Relaxed surfaces of GeHg2O4 (Fddd)

Miller indices refer to the conventional cell with roughly a = 6.7 Å, b = 11.5 Å, c = 10.7 Å. A slab's termination, or an adsorbate's site, needn't be the most stable one. Unless it was free, the lattice is the bulk crystal's, which may come from another functional.

A (010) slab with H2O added as an adsorbate (4 Ge, 2 H, 8 Hg and 17 O atoms), relaxed in r2SCAN with the first 9 atoms held:
31
Lattice="6.3556 0 0 -2.8388 5.6864 0 0 0 24.6853" pbc="T T F"
O 1.225 2.638 5.561
O 4.656 3.241 5.84
Ge -0.166 2.833 6.612
Hg -2.317 5.041 6.752
Hg 2.65 2.025 6.885
O -0.118 1.237 7.492
O -0.092 4.199 7.711
O 3.658 1.564 8.604
O 2.912 4.332 8.783
Hg -0.187 1.021 9.611
Hg 0.493 4.731 9.597
Ge 3.318 2.92 9.721
O -1.511 3.045 10.592
O 1.893 2.561 10.699
O 0.551 5.518 11.498
O -0.035 0.316 11.56
Ge 4.834 0.071 12.472
Hg -1.469 3.882 12.461
Hg 1.898 1.9 12.664
O 4.392 1.448 13.478
O 2.377 4.362 13.493
O -1.102 4.285 14.424
O 1.499 1.545 14.664
Hg 5.345 1.982 15.325
Hg 1.451 4.678 15.339
Ge -1.417 5.669 15.503
O 6.255 0.053 16.327
O -0.073 5.311 16.634
H -0.522 3.916 17.217
O -0.894 2.975 17.358
H -0.28 2.463 17.895

A (010) slab with H2O added as an adsorbate (4 Ge, 2 H, 8 Hg and 17 O atoms), relaxed in r2SCAN with the first 9 atoms held:
31
Lattice="6.3556 0 0 -2.8388 5.6864 0 0 0 24.6853" pbc="T T F"
O 1.225 2.638 5.561
O 4.656 3.241 5.84
Ge -0.166 2.833 6.612
Hg -2.317 5.041 6.752
Hg 2.65 2.025 6.885
O -0.118 1.237 7.492
O -0.092 4.199 7.711
O 3.658 1.564 8.604
O 2.912 4.332 8.783
Hg -0.297 0.984 9.623
Hg 0.381 4.686 9.623
Ge 3.26 2.907 9.719
O 1.763 2.491 10.566
O 4.709 2.972 10.719
O 0.447 5.468 11.513
O -0.131 0.283 11.59
Hg 1.863 1.754 12.507
Ge 1.914 5.578 12.486
Hg -1.584 3.72 12.632
O 2.299 4.153 13.415
O 4.346 1.24 13.584
O 1.635 1.455 14.592
O -1.086 4.169 14.558
Hg 5.337 0.832 15.339
Hg 1.244 3.477 15.392
Ge -0.998 5.626 15.543
O 0.528 5.33 16.347
O 0.445 0.116 16.627
O 3.026 3.347 17.149
H 3.4 4.266 17.068
H 2.601 3.323 18.013

A (010) slab with H2O added as an adsorbate (4 Ge, 2 H, 8 Hg and 17 O atoms), relaxed in r2SCAN with the first 9 atoms held:
31
Lattice="6.3556 0 0 -2.8388 5.6864 0 0 0 24.6853" pbc="T T F"
O 1.225 2.638 5.561
O 4.656 3.241 5.84
Ge -0.166 2.833 6.612
Hg -2.317 5.041 6.752
Hg 2.65 2.025 6.885
O -0.118 1.237 7.492
O -0.092 4.199 7.711
O 3.658 1.564 8.604
O 2.912 4.332 8.783
Hg -0.369 0.945 9.618
Hg 0.379 4.645 9.648
Ge 3.269 2.91 9.714
O 1.767 2.492 10.547
O 4.722 2.982 10.698
O 6.131 0.224 11.588
O 0.413 5.335 11.583
Hg 1.692 1.788 12.465
Hg -1.591 3.785 12.598
Ge 1.843 5.685 12.569
O 4.165 1.393 13.496
O 2.344 4.327 13.596
O 1.051 1.381 14.386
O -1.052 4.229 14.536
Hg 1.31 3.776 15.313
Ge 1.709 0.09 15.377
Hg 4.932 1.687 15.532
O 3.228 0.33 16.191
O -2.421 5.506 16.6
O 0.111 2.722 16.783
H 0.516 0.479 17.3
H -0.324 3.413 17.3

A (010) slab with NH3 added as an adsorbate (4 Ge, 3 H, 8 Hg, 1 N and 16 O atoms), relaxed in r2SCAN with the first 9 atoms held:
32
Lattice="6.3556 0 0 -2.8388 5.6864 0 0 0 24.6853" pbc="T T F"
O 1.225 2.638 5.561
O 4.656 3.241 5.84
Ge -0.166 2.833 6.612
Hg -2.317 5.041 6.752
Hg 2.65 2.025 6.885
O -0.118 1.237 7.492
O -0.092 4.199 7.711
O 3.658 1.564 8.604
O 2.912 4.332 8.783
Hg -0.422 0.955 9.597
Hg 0.294 4.623 9.646
Ge 3.221 2.906 9.733
O 1.685 2.467 10.496
O 4.606 2.934 10.824
O 6.068 0.213 11.548
O 0.304 5.358 11.544
Hg 1.644 1.652 12.4
Ge 1.777 5.61 12.491
Hg -1.59 3.665 12.771
O 2.234 4.149 13.378
O 4.144 1.246 13.559
O 1.065 1.292 14.377
O -0.834 4.214 14.654
Hg 1.411 3.503 15.23
Ge 1.599 0.033 15.53
Hg 4.94 0.741 15.508
O 2.92 0.555 16.527
O -2.666 5.517 16.554
H 2.43 2.184 17.254
N 2.053 3.15 17.268
H 2.785 3.856 17.379
H 1.335 3.269 17.971

A (010) slab with NH3 added as an adsorbate (4 Ge, 3 H, 8 Hg, 1 N and 16 O atoms), relaxed in r2SCAN with the first 9 atoms held:
32
Lattice="6.3556 0 0 -2.8388 5.6864 0 0 0 24.6853" pbc="T T F"
O 1.225 2.638 5.561
O 4.656 3.241 5.84
Ge -0.166 2.833 6.612
Hg -2.317 5.041 6.752
Hg 2.65 2.025 6.885
O -0.118 1.237 7.492
O -0.092 4.199 7.711
O 3.658 1.564 8.604
O 2.912 4.332 8.783
Hg -0.21 1.019 9.619
Hg 0.464 4.718 9.599
Ge 3.289 2.913 9.721
O 4.8 3.021 10.62
O 1.852 2.565 10.68
O 0.507 5.498 11.492
O -0.075 0.374 11.6
Ge 4.78 0.069 12.482
Hg -1.487 3.875 12.477
Hg 1.893 1.888 12.68
O 4.258 1.38 13.537
O 2.362 4.33 13.463
O -0.896 4.329 14.392
O 1.075 1.411 14.644
Hg -0.849 2.119 15.38
Hg 1.55 4.881 15.374
Ge -1.419 5.581 15.544
O 3.547 5.161 16.482
O 2.849 0.046 16.554
H 3.479 1.727 16.975
N 4.18 2.484 17.048
H 3.806 3.449 16.952
H 4.673 2.393 17.928

A (010) slab with NH3 added as an adsorbate (4 Ge, 3 H, 8 Hg, 1 N and 16 O atoms), relaxed in r2SCAN with the first 9 atoms held:
32
Lattice="6.3556 0 0 -2.8388 5.6864 0 0 0 24.6853" pbc="T T F"
O 1.225 2.638 5.561
O 4.656 3.241 5.84
Ge -0.166 2.833 6.612
Hg -2.317 5.041 6.752
Hg 2.65 2.025 6.885
O -0.118 1.237 7.492
O -0.092 4.199 7.711
O 3.658 1.564 8.604
O 2.912 4.332 8.783
Hg -0.402 0.937 9.619
Ge 3.253 2.907 9.71
Hg 0.371 4.65 9.653
O 1.739 2.489 10.519
O 4.693 2.961 10.709
O 6.085 0.24 11.602
O 0.397 5.343 11.59
Hg 1.635 1.788 12.433
Ge 4.647 0.027 12.605
Hg -1.604 3.799 12.583
O 4.091 1.391 13.553
O 2.346 4.365 13.634
O 0.926 1.377 14.323
O -0.963 4.327 14.454
Ge 1.672 0.151 15.32
Hg 1.314 3.751 15.29
Hg 4.845 1.769 15.602
O 3.058 0.546 16.281
O -2.477 5.469 16.528
N 0.023 2.879 16.734
H -0.384 3.629 17.284
H 0.506 2.257 17.371
H -2.119 5.589 17.413

A (010) slab (4 Ge, 8 Hg and 16 O atoms), relaxed in r2SCAN with the first 9 atoms held:
28
Lattice="6.3556 0 0 -2.8388 5.6864 0 0 0 24.6853" pbc="T T F"
O 1.225 2.638 5.561
O 4.656 3.241 5.84
Ge -0.166 2.833 6.612
Hg -2.317 5.041 6.752
Hg 2.65 2.025 6.885
O -0.118 1.237 7.492
O -0.092 4.199 7.711
O 3.658 1.564 8.604
O 2.912 4.332 8.783
Hg -0.26 0.999 9.628
Hg 0.405 4.709 9.61
Ge 3.265 2.907 9.718
O 1.778 2.5 10.588
O 4.724 2.981 10.705
O 0.473 5.514 11.491
O -0.097 0.304 11.596
Ge 1.936 5.588 12.472
Hg 1.933 1.803 12.555
Hg -1.569 3.776 12.592
O 2.288 4.164 13.408
O 4.386 1.247 13.583
O -1.083 4.278 14.498
O 1.795 1.563 14.689
Hg 5.388 0.786 15.307
Hg 1.156 3.449 15.431
Ge -0.994 5.657 15.577
O 0.544 5.253 16.341
O 0.459 0.179 16.634
